Relaxed surfaces of PZn8Ge16Be8N31 (P1)

Miller indices refer to the conventional cell with roughly a = 8.8 Å, b = 8.8 Å, c = 8.8 Å, alpha = 90.0°, beta = 90.0°, gamma = 90.0°. A slab's termination, or an adsorbate's site, needn't be the most stable one. Unless it was free, the lattice is the bulk crystal's, which may come from another functional.

A (110) slab (16 Be, 32 Ge, 62 N, 2 P and 16 Zn atoms), relaxed in r2SCAN with the first 63 atoms held:
128
Lattice="8.707 0 0 0.0204 12.4106 0 0 0 24.9295" pbc="T T F"
Ge 6.547 1.586 10.132
N 3.169 3.08 10.077
N 7.514 6.182 10.081
N 3.18 9.282 10.081
N 7.554 12.393 10.074
N 3.167 0.055 10.201
Be 2.153 1.573 10.158
N 7.519 3.18 10.243
Ge 2.157 4.669 10.178
Be 6.527 4.653 10.165
Be 2.154 7.773 10.182
Ge 6.527 7.782 10.188
Ge 2.171 10.871 10.17
Be 6.554 10.853 10.159
N 3.166 6.259 10.31
N 7.528 9.355 10.256
Ge 4.454 0.019 11.571
N 5.581 10.929 11.618
Zn 8.697 0.021 11.723
N 5.553 1.506 11.701
N 1.105 1.702 11.659
Zn 4.335 3.111 11.72
Ge 8.663 3.152 11.697
N 5.499 4.758 11.679
Ge 4.336 6.215 11.747
Zn 8.679 6.215 11.715
N 1.146 7.842 11.68
Zn 4.339 9.331 11.724
Ge 8.676 9.289 11.7
N 1.116 10.739 11.738
N 1.143 4.59 11.762
N 5.499 7.681 11.766
N 7.512 3.091 13.163
N 3.164 6.161 13.189
N 7.524 9.267 13.166
Be 6.52 1.575 13.251
Ge 2.06 1.736 13.283
Be 2.161 4.699 13.275
Ge 6.506 4.674 13.263
Ge 2.146 7.718 13.269
Be 6.507 7.77 13.26
Be 1.992 10.619 13.276
Ge 6.532 10.866 13.25
P 3.195 12.276 13.303
N 7.509 0.054 13.351
N 3.161 3.247 13.361
N 7.516 6.26 13.353
N 3.15 9.284 13.357
Ge 8.661 0.026 14.819
N 5.528 1.699 14.789
Ge 4.33 3.134 14.82
Zn 8.642 3.15 14.818
N 1.134 4.762 14.777
Zn 4.349 6.22 14.788
Ge 8.682 6.217 14.812
N 5.504 7.862 14.759
Ge 4.333 9.317 14.811
Zn 8.664 9.298 14.812
N 1.091 10.933 14.814
N 1.079 1.52 14.893
N 5.507 4.584 14.852
N 1.135 7.674 14.851
N 5.553 10.74 14.862
P 3.231 6.074 6.303
N 7.403 3.044 6.938
N 7.423 9.222 6.947
N 3.072 12.317 6.906
N 7.478 0.06 7.167
N 3.116 3.091 7.192
N 7.478 6.271 7.189
Ge 2.344 7.827 7.24
N 3.145 9.458 7.211
Ge 2.358 1.453 7.32
Be 6.699 1.605 7.331
Be 2.237 4.497 7.343
Ge 6.71 4.62 7.314
Ge 6.747 10.806 7.306
Be 6.687 7.802 7.366
Be 2.355 10.927 7.368
Zn 4.341 0.014 8.468
Zn 8.669 3.12 8.515
Zn 4.287 6.246 8.532
Zn 8.695 9.321 8.525
Ge 8.682 0.015 8.593
N 5.491 1.65 8.573
Ge 4.339 3.116 8.599
N 1.134 4.747 8.6
Ge 8.7 6.237 8.591
N 5.487 7.859 8.616
Ge 4.355 9.342 8.608
N 1.136 10.958 8.598
N 1.087 1.497 8.676
N 5.439 4.611 8.684
N 1.139 7.702 8.681
N 5.489 10.815 8.682
Zn 4.508 0.03 15.024
N 3.151 3.08 16.283
N 7.509 6.182 16.284
N 3.162 9.29 16.278
N 7.517 12.396 16.297
Ge 6.535 1.593 16.395
Ge 2.168 4.674 16.356
Be 6.516 4.685 16.437
Be 2.167 7.774 16.417
Ge 6.519 7.769 16.358
Ge 2.174 10.878 16.376
Be 6.547 10.863 16.448
Be 2.152 1.582 16.454
N 7.491 3.194 16.538
N 3.139 6.272 16.48
N 7.498 9.357 16.522
N 3.127 0.068 16.586
Ge 4.561 6.167 17.65
Ge 0.226 3.076 17.68
Ge 0.232 9.258 17.666
Ge 4.593 12.371 17.732
Zn 0.141 0.038 17.796
Zn 4.487 3.142 17.793
N 5.506 4.724 17.848
Zn 0.151 6.245 17.776
N 1.186 7.817 17.843
Zn 4.502 9.348 17.782
N 5.458 1.501 17.895
N 1.157 1.624 17.876
N 1.121 4.602 17.874
N 5.449 7.693 17.859
N 1.108 10.792 17.884
N 5.542 10.917 17.864

A (110) slab (16 Be, 32 Ge, 62 N, 2 P and 16 Zn atoms), relaxed in r2SCAN with the first 64 atoms held:
128
Lattice="8.707 0 0 0.0204 12.4106 0 0 0 24.9285" pbc="T T F"
Ge 4.454 0.019 9.975
N 5.581 10.929 10.023
Zn 8.697 0.021 10.128
N 5.553 1.506 10.106
N 1.105 1.702 10.063
Zn 4.335 3.111 10.124
Ge 8.663 3.152 10.101
N 5.499 4.758 10.084
Zn 8.679 6.215 10.12
N 1.146 7.842 10.085
Zn 4.339 9.331 10.128
Ge 8.676 9.289 10.105
N 1.116 10.739 10.142
N 1.143 4.59 10.167
Ge 4.336 6.215 10.152
N 5.499 7.681 10.171
N 7.512 3.091 11.568
N 3.164 6.161 11.593
N 7.524 9.267 11.57
Be 6.52 1.575 11.656
Ge 2.06 1.736 11.687
Be 2.161 4.699 11.679
Ge 6.506 4.674 11.667
Ge 2.146 7.718 11.674
Be 6.507 7.77 11.665
Be 1.992 10.619 11.681
Ge 6.532 10.866 11.655
P 3.195 12.276 11.707
N 7.509 0.054 11.755
N 3.161 3.247 11.765
N 7.516 6.26 11.757
N 3.15 9.284 11.762
Ge 8.661 0.026 13.224
N 5.528 1.699 13.194
Ge 4.33 3.134 13.224
Zn 8.642 3.15 13.222
N 1.134 4.762 13.182
Zn 4.349 6.22 13.193
Ge 8.682 6.217 13.216
N 5.504 7.862 13.163
Ge 4.333 9.317 13.216
Zn 8.664 9.298 13.217
N 1.091 10.933 13.219
N 1.079 1.52 13.297
N 5.507 4.584 13.257
N 1.135 7.674 13.256
N 5.553 10.74 13.267
Zn 4.499 0.028 13.43
N 3.156 3.083 14.679
N 7.53 6.193 14.672
Ge 6.544 7.797 14.729
N 3.166 9.291 14.675
N 7.511 12.393 14.679
Be 2.131 1.573 14.779
Ge 6.504 1.583 14.786
Ge 2.148 4.671 14.767
Be 6.531 4.653 14.756
N 3.165 6.266 14.798
Be 2.15 7.784 14.756
N 7.516 9.391 14.84
Ge 2.155 10.88 14.776
Be 6.524 10.864 14.762
N 3.143 0.06 14.908
N 7.505 3.155 14.853
N 5.465 1.661 7.036
Zn 4.519 0.002 7.073
N 1.177 1.528 7.066
Zn 0.173 3.116 7.133
N 5.506 4.637 7.081
N 1.131 4.764 7.068
N 1.194 7.725 7.095
N 5.448 7.848 7.065
Zn 0.169 9.304 7.145
N 5.548 10.82 7.069
N 1.129 10.951 7.062
Zn 4.474 6.21 7.162
Ge 0.237 0.079 7.258
Ge 4.572 3.186 7.268
Ge 0.235 6.288 7.28
Ge 4.584 9.388 7.274
N 3.142 3.072 8.433
N 7.493 6.172 8.422
N 3.153 9.279 8.44
N 7.528 12.389 8.405
Be 2.177 1.574 8.479
Ge 6.562 1.598 8.522
Be 6.518 4.677 8.486
Be 2.176 7.765 8.525
Be 6.561 10.848 8.49
N 3.172 0.058 8.573
N 7.52 3.199 8.613
Ge 2.177 4.677 8.587
Ge 6.514 7.763 8.569
N 7.523 9.332 8.627
Ge 2.189 10.878 8.573
N 3.163 6.263 8.681
N 5.467 4.73 16.21
N 1.062 1.622 16.252
Ge 8.659 3.106 16.33
N 1.11 4.57 16.335
Ge 4.356 6.236 16.305
N 5.503 7.714 16.289
N 1.121 7.873 16.254
Ge 8.685 9.339 16.321
N 1.109 10.821 16.336
N 5.462 10.947 16.259
Ge 4.324 0.012 16.38
Zn 8.626 0.016 16.405
N 5.465 1.494 16.359
Zn 4.308 3.126 16.421
Zn 8.704 6.243 16.427
Zn 4.328 9.326 16.41
Be 6.676 1.544 17.598
Ge 2.321 1.575 17.617
Be 2.206 4.43 17.606
Ge 6.714 4.752 17.598
Be 6.689 7.747 17.552
Be 2.32 10.92 17.563
Ge 6.728 10.944 17.63
Ge 2.317 8.01 17.704
N 7.483 9.284 17.746
N 7.464 3.085 17.756
N 3.127 12.378 17.789
N 7.384 0.113 18.011
N 3.025 3.12 18.008
N 7.404 6.323 17.971
N 3.064 9.561 17.978
P 3.31 6.121 18.385

A (1-10) slab (16 Be, 32 Ge, 62 N, 2 P and 16 Zn atoms), relaxed in r2SCAN with the first 63 atoms held:
128
Lattice="8.707 0 0 0.0261 12.3862 0 0 0 24.9409" pbc="T T F"
N 5.581 3.046 10.035
N 1.145 6.17 10.038
N 5.559 9.249 10.085
N 1.195 12.339 10.094
Ge 2.183 1.537 10.174
Be 6.553 1.55 10.159
N 1.12 3.094 10.229
Ge 6.561 4.658 10.164
N 5.61 6.29 10.227
Ge 2.2 7.738 10.171
Be 6.583 7.749 10.153
Be 2.213 10.826 10.202
Ge 6.558 10.838 10.176
N 5.525 0.036 10.262
N 1.186 9.324 10.263
P 3.224 4.604 11.573
N 7.54 1.632 11.688
Zn 4.548 2.881 11.734
Ge 8.71 3.087 11.732
Zn 0.04 6.183 11.73
Ge 4.503 6.336 11.729
N 7.583 7.832 11.693
Ge 0.027 9.288 11.718
Zn 4.402 9.312 11.721
N 3.217 10.911 11.664
Ge 4.388 12.352 11.719
Zn 8.731 12.384 11.719
N 3.192 1.403 11.765
N 7.558 4.556 11.762
N 3.217 7.706 11.766
N 7.569 10.747 11.762
N 1.129 3.013 13.226
N 5.602 6.204 13.215
N 1.187 9.247 13.175
Ge 2.198 10.829 13.221
N 5.551 12.332 13.185
N 1.172 0.032 13.346
Be 2.18 1.53 13.278
Ge 6.553 1.524 13.288
Be 6.569 4.654 13.283
Be 2.203 7.747 13.284
Ge 6.596 7.773 13.297
Be 6.559 10.838 13.272
N 5.578 3.116 13.405
Ge 2.109 4.622 13.444
N 1.154 6.246 13.412
N 5.556 9.339 13.363
Ge 8.702 0.01 14.793
N 3.206 1.629 14.788
Ge 4.379 3.084 14.841
N 7.561 4.741 14.799
Zn 4.384 6.184 14.82
N 3.218 7.827 14.791
Ge 4.385 9.285 14.818
Zn 8.716 9.285 14.799
N 3.203 10.739 14.786
N 7.576 10.931 14.77
Zn 4.391 12.373 14.835
N 7.554 1.455 14.86
Zn 8.692 3.086 14.856
Ge 8.713 6.207 14.862
N 7.568 7.661 14.89
N 3.21 4.543 14.954
N 1.264 2.99 6.913
N 5.644 6.108 6.925
N 1.319 9.203 6.935
N 5.646 12.288 6.936
N 1.219 6.247 7.14
N 1.219 0.041 7.187
N 5.57 3.137 7.159
Ge 1.964 4.578 7.207
N 5.566 9.343 7.176
Ge 6.314 1.474 7.308
Be 6.351 4.677 7.337
Ge 6.32 7.687 7.297
Be 2.021 7.774 7.344
Ge 2.003 10.773 7.326
Be 1.993 1.577 7.351
Be 6.364 10.869 7.357
Zn 4.364 0.004 8.529
Zn 8.694 3.089 8.48
Zn 4.379 6.193 8.521
Ge 8.699 6.219 8.545
Zn 0.043 9.303 8.515
N 3.208 1.634 8.596
Ge 4.357 3.105 8.579
N 3.227 4.585 8.572
N 7.571 4.734 8.571
N 7.605 7.703 8.645
N 3.227 7.82 8.598
Ge 4.376 9.293 8.609
N 7.583 10.917 8.595
Ge 0.031 12.382 8.603
N 7.586 1.465 8.67
N 3.262 10.772 8.704
Be 2.001 4.642 9.947
Be 2.046 10.82 16.085
N 5.543 3.048 16.313
N 1.204 6.164 16.317
N 5.536 9.268 16.292
N 1.234 12.309 16.255
Ge 2.223 1.512 16.382
Ge 6.536 4.631 16.391
Ge 2.222 7.743 16.381
Be 6.548 7.747 16.435
Ge 6.538 10.854 16.368
N 5.508 0.026 16.513
Be 6.508 1.53 16.452
N 1.224 3.112 16.529
Be 2.201 4.633 16.491
N 5.578 6.234 16.526
N 1.267 9.362 16.495
Ge 8.513 9.245 17.649
Ge 8.49 3.015 17.676
Ge 4.137 6.132 17.682
Zn 8.581 0.01 17.786
N 7.537 1.572 17.837
Zn 4.181 3.102 17.822
Zn 8.569 6.202 17.819
N 3.306 7.694 17.847
N 7.569 7.801 17.836
N 7.637 10.765 17.844
N 3.258 1.435 17.864
N 7.613 4.552 17.888
N 3.185 4.698 17.912
Zn 4.452 9.27 17.994
Ge 4.318 12.343 17.967
P 3.676 10.846 19.35

A (101) slab (16 Be, 32 Ge, 62 N, 2 P and 16 Zn atoms), relaxed in r2SCAN with the first 63 atoms held:
128
Lattice="8.7629 0 0 -0.0059 12.3609 0 0 0 24.9385" pbc="T T F"
Zn 4.373 6.131 10.146
N 1.178 7.762 10.147
Ge 4.394 9.24 10.143
N 1.032 10.778 10.06
N 5.436 10.781 10.052
Be 4.363 3.062 10.178
Be 8.722 3.059 10.187
N 1.103 4.471 10.183
N 5.458 4.463 10.189
Zn 8.736 6.14 10.196
N 5.547 7.758 10.195
Ge 8.737 9.225 10.178
Ge 4.376 12.301 10.19
Ge 8.727 12.308 10.191
N 0.961 1.528 10.314
N 5.362 1.526 10.257
Be 2.348 7.67 11.479
N 3.22 3.03 11.596
N 7.585 3.04 11.599
Ge 2.166 1.477 11.744
Ge 6.538 1.486 11.722
Ge 2.158 4.562 11.721
Ge 6.502 4.555 11.714
Be 6.526 7.667 11.72
N 3.346 9.117 11.678
N 7.628 9.124 11.707
Zn 2.156 10.749 11.728
Zn 6.522 10.786 11.722
N 3.356 0.013 11.753
N 7.727 0.031 11.763
N 3.215 6.107 11.763
N 7.498 6.112 11.79
N 5.4 7.666 13.148
P 1.191 7.671 13.168
N 1.098 1.358 13.269
N 5.477 1.355 13.271
Zn 4.348 3.017 13.256
Zn 8.71 2.979 13.258
N 1.15 4.567 13.298
N 5.528 4.635 13.303
Ge 8.619 5.955 13.296
Ge 4.35 6.104 13.27
Ge 4.347 9.205 13.26
Ge 8.618 9.362 13.287
N 5.337 10.789 13.342
Be 4.34 12.292 13.259
Be 8.73 12.328 13.273
N 0.947 10.874 13.35
N 3.211 12.303 14.677
N 7.578 12.3 14.705
Ge 2.163 1.477 14.773
Ge 6.535 1.467 14.806
Be 2.157 4.539 14.811
Be 6.517 4.54 14.836
N 3.315 5.948 14.842
Zn 6.536 7.649 14.812
Ge 2.142 10.757 14.809
Ge 6.486 10.769 14.83
N 3.169 3.043 14.879
N 7.537 3.033 14.889
N 7.603 5.932 14.867
N 3.374 9.324 14.857
N 7.655 9.324 14.87
P 1.011 1.523 6.205
N 5.266 1.544 6.942
N 0.996 7.518 7.139
N 1.256 10.804 7.139
N 5.64 10.895 7.101
N 0.985 4.731 7.222
N 5.38 4.653 7.207
N 5.379 7.516 7.173
Zn 0.177 9.206 7.193
Zn 4.62 9.251 7.167
Ge 0.081 3.209 7.263
Ge 0.114 12.107 7.257
Ge 4.579 12.258 7.321
Ge 4.519 3.102 7.358
Be 0.17 6.194 7.437
Be 4.562 6.164 7.415
N 3.232 6.159 8.5
N 7.602 6.157 8.532
Ge 2.156 7.724 8.49
Ge 6.52 7.709 8.546
Zn 2.126 1.498 8.625
Zn 6.564 1.506 8.61
Ge 2.167 4.664 8.638
Be 2.186 10.719 8.602
Be 6.559 10.741 8.609
N 3.261 12.224 8.648
N 3.269 3.133 8.675
N 7.688 3.136 8.678
Ge 6.556 4.647 8.651
N 3.195 9.287 8.674
N 7.544 9.282 8.691
N 7.644 12.216 8.651
Zn 2.303 7.645 15.027
N 1.145 1.511 16.343
N 1.015 4.547 16.274
N 5.404 4.522 16.303
N 1.057 10.569 16.349
N 5.523 1.509 16.376
Ge 4.323 2.96 16.431
Ge 8.713 2.965 16.419
Ge 4.36 6.023 16.404
Ge 8.713 6.036 16.393
Be 4.385 9.222 16.361
Be 8.754 9.213 16.358
N 5.423 10.595 16.385
N 0.903 7.683 16.527
N 5.286 7.687 16.468
Zn 4.322 12.297 16.469
Zn 8.724 12.287 16.458
Be 2.365 1.445 17.622
Be 6.773 1.447 17.639
Ge 6.728 7.702 17.604
Ge 2.346 7.687 17.673
Ge 2.332 10.773 17.69
Ge 6.721 10.789 17.697
Zn 2.337 4.392 17.79
Zn 6.732 4.388 17.803
N 3.264 9.22 17.832
N 7.64 9.225 17.822
N 3.278 2.766 17.88
N 7.69 2.77 17.884
N 3.223 6.147 17.879
N 7.582 6.165 17.872
N 2.999 12.333 18.004
N 7.416 12.335 18.011

A (01-1) slab (16 Be, 32 Ge, 62 N, 2 P and 16 Zn atoms), relaxed in r2SCAN with the first 63 atoms held:
128
Lattice="8.7711 0 0 -0.02 12.3367 0 0 0 24.9368" pbc="T T F"
N 3.408 10.742 9.999
N 7.702 10.748 9.973
Ge 4.389 3.037 10.112
N 3.198 4.488 10.089
N 7.586 4.508 10.098
Zn 0.007 6.138 10.122
Zn 4.407 6.088 10.097
N 3.306 7.747 10.062
N 7.589 7.771 10.059
Be 4.389 9.207 10.097
Ge -0.02 12.295 10.105
Ge 4.391 12.311 10.092
N 3.331 1.489 10.227
N 7.703 1.486 10.24
Ge 8.763 3.038 10.166
P 1.011 9.252 11.52
N 5.463 0.067 11.638
N 1.198 2.98 11.594
N 5.575 2.998 11.573
N 5.387 9.121 11.626
N 1.043 0.129 11.653
Be 2.187 1.503 11.661
Be 6.58 1.484 11.654
Ge 2.205 4.53 11.668
Ge 6.575 4.574 11.653
Ge 2.322 7.519 11.668
Ge 6.575 7.659 11.655
Zn 6.581 10.739 11.655
Zn 2.342 10.969 11.682
N 1.152 6.047 11.782
N 5.52 6.102 11.77
N 3.211 1.389 13.163
N 7.573 1.402 13.167
Zn 4.387 3.015 13.193
Zn 8.757 3.017 13.172
N 3.269 4.678 13.194
N 7.634 4.68 13.182
Be 0 6.094 13.21
Be 4.414 6.101 13.217
N 3.446 7.576 13.162
N 7.726 7.591 13.155
Ge 4.396 9.189 13.21
Ge 4.399 12.283 13.205
Ge 8.745 12.281 13.215
Ge 8.667 9.204 13.368
N 3.358 10.737 13.363
N 7.637 10.759 13.384
Ge 2.214 1.459 14.741
Ge 6.553 1.464 14.726
Ge 2.206 4.555 14.742
Ge 6.548 4.574 14.71
N 1.009 6.013 14.721
N 5.389 6.031 14.699
Zn 2.191 7.645 14.746
N 1.177 12.232 14.668
N 5.56 12.233 14.664
N 1.145 2.996 14.789
Zn 6.559 7.64 14.774
N 1.041 9.298 14.822
N 5.446 9.307 14.751
Be 2.184 10.723 14.772
Be 6.553 10.748 14.765
N 5.514 3.008 14.853
N 3.487 1.459 6.908
N 7.918 1.456 6.917
N 3.312 7.593 7.04
N 7.697 7.592 7.046
Zn 8.554 9.361 7.031
N 3.237 10.996 7.012
N 7.62 10.993 6.996
N 3.24 4.546 7.12
N 7.665 4.551 7.122
Zn 4.168 9.362 7.098
Ge 4.184 3 7.24
Ge 8.6 3.002 7.266
Ge 4.167 6.06 7.312
Ge 8.575 6.073 7.334
Be 4.13 12.33 7.261
Be 8.534 12.314 7.268
N 5.618 6.061 8.43
Ge 6.55 10.816 8.43
Zn 2.191 1.503 8.472
Zn 6.596 1.514 8.452
N 1.241 6.087 8.475
Ge 2.196 7.723 8.534
Ge 6.54 7.709 8.506
N 1.124 9.219 8.527
Ge 2.203 10.797 8.469
N 1 12.246 8.546
N 5.38 12.283 8.508
N 1.084 3.204 8.615
N 5.474 3.205 8.565
Be 2.144 4.565 8.607
Be 6.541 4.565 8.574
N 5.506 9.224 8.605
Be 8.582 9.253 9.842
Be 8.667 3.048 16.11
N 7.691 1.58 16.243
N 3.385 4.496 16.229
N 7.761 4.495 16.184
N 3.27 1.581 16.299
Be 4.367 3.033 16.334
Ge 4.383 9.127 16.294
N 3.269 10.631 16.257
N 7.649 10.64 16.29
Zn 0.014 12.273 16.329
Zn 4.368 12.28 16.321
Ge 0.031 6.061 16.366
Ge 4.413 6.073 16.358
N 3.333 7.626 16.4
N 7.698 7.612 16.426
Ge 8.753 9.114 16.37
Be 2.005 7.62 17.493
Be 6.372 7.608 17.511
Ge 6.407 1.56 17.622
Ge 2.035 10.625 17.591
Ge 6.401 10.675 17.602
Zn 6.341 4.536 17.714
N 1.181 6.288 17.705
N 5.556 6.254 17.725
N 5.554 9.117 17.743
Ge 2.078 1.484 17.762
N 5.326 2.905 17.806
Zn 2.093 4.631 17.794
N 1.189 9.082 17.78
N 1.291 12.17 17.955
N 5.676 12.253 17.979
P 0.827 2.972 18.652

A (011) slab (16 Be, 32 Ge, 62 N, 2 P and 16 Zn atoms), relaxed in r2SCAN with the first 64 atoms held:
128
Lattice="8.7711 0 0 -0.0144 12.3695 0 0 0 24.9167" pbc="T T F"
Ge 8.754 0.042 10.135
N 0.995 1.61 10.05
N 5.374 1.632 10.068
Be 4.4 3.115 10.128
Be 8.757 3.122 10.122
N 1.137 4.55 10.065
N 5.505 4.562 10.121
Zn -0.008 6.21 10.146
Zn 4.393 6.235 10.095
N 1.165 7.848 10.1
N 5.549 7.853 10.102
Ge 4.388 9.312 10.143
Ge 8.734 9.302 10.14
Ge 4.394 0.055 10.15
N 1.012 10.865 10.315
N 5.431 10.88 10.253
Ge 2.307 4.673 11.537
N 3.432 3.18 11.603
N 7.711 3.187 11.618
N 3.179 9.363 11.585
N 7.541 9.359 11.597
Zn 2.176 1.596 11.682
Zn 6.545 1.569 11.677
Ge 6.561 4.687 11.677
Ge 2.182 7.786 11.665
Ge 6.522 7.8 11.67
Be 2.155 10.866 11.689
Be 6.548 10.873 11.67
N 3.299 12.3 11.666
N 7.672 12.287 11.663
N 3.291 6.281 11.755
N 7.575 6.284 11.778
N 5.373 4.726 13.138
Ge 8.746 0.001 13.214
Ge 4.372 0.055 13.213
Ge 8.653 2.984 13.232
Ge 4.382 3.142 13.216
Be 4.375 6.255 13.214
Be 8.576 6.497 13.229
N 1.113 7.748 13.202
N 5.483 7.684 13.214
Zn 4.356 9.344 13.211
Zn 8.725 9.365 13.213
N 1.167 10.943 13.165
N 5.544 10.963 13.184
N 1.026 1.53 13.335
N 5.431 1.602 13.345
P 0.996 4.832 13.269
N 3.18 0.087 14.664
N 7.569 0.079 14.684
N 3.394 6.363 14.749
Ge 2.174 10.878 14.716
Be 2.17 1.59 14.761
Be 6.538 1.597 14.785
N 3.344 2.999 14.766
N 7.623 2.978 14.788
Zn 6.566 4.707 14.757
N 7.687 6.388 14.755
Ge 2.175 7.805 14.761
Ge 6.517 7.837 14.779
Ge 6.543 10.894 14.76
N 3.238 9.354 14.873
N 7.603 9.365 14.876
Zn 2.327 4.681 14.987
P 1.019 10.998 6.254
N 1.052 4.73 7.039
N 5.222 10.914 6.96
N 5.502 1.345 7.071
N 1.134 1.421 7.078
Zn 4.57 2.982 7.136
N 5.436 4.748 7.076
N 5.481 7.813 7.141
Zn 0.149 3.018 7.159
N 1.11 7.728 7.195
Ge 0.148 9.271 7.176
Be 4.591 0.013 7.323
Be 0.098 0.227 7.303
Ge 4.573 6.286 7.335
Ge 4.527 9.364 7.268
Ge 0.178 6.24 7.367
Ge 2.178 1.556 8.534
Ge 6.526 1.562 8.53
Ge 2.187 4.609 8.512
N 3.136 6.251 8.473
N 7.504 6.256 8.496
Zn 2.127 10.843 8.502
Zn 6.568 10.858 8.456
N 3.345 0.078 8.591
N 7.735 0.108 8.576
Ge 6.548 4.626 8.568
Be 2.205 7.766 8.607
Be 6.605 7.793 8.601
N 3.27 9.146 8.615
N 7.684 9.162 8.582
N 3.253 3.121 8.656
N 7.605 3.127 8.663
N 0.982 7.856 16.242
Zn 4.358 0.052 16.323
Zn 8.768 0.06 16.312
N 1.105 1.702 16.259
N 5.491 1.667 16.297
Ge 4.406 3.198 16.322
Ge 8.749 3.211 16.312
N 5.363 7.887 16.282
Be -0.001 9.318 16.331
N 1.078 10.79 16.269
N 5.462 10.797 16.314
N 5.433 4.722 16.428
Ge 4.36 6.301 16.411
Ge 8.716 6.293 16.399
Be 4.374 9.326 16.361
N 1.023 4.718 16.513
Be 6.756 4.735 17.524
Ge 2.346 1.669 17.589
Ge 6.743 1.655 17.61
Be 2.379 4.73 17.57
Ge 2.375 10.819 17.613
Ge 6.793 10.823 17.63
Zn 2.408 7.815 17.747
N 3.203 3.218 17.751
N 7.57 3.22 17.758
N 3.194 6.09 17.762
N 7.559 6.094 17.756
Zn 6.806 7.83 17.759
N 3.425 9.456 17.847
N 7.847 9.458 17.839
N 3.067 0.098 18
N 7.497 0.097 18.013
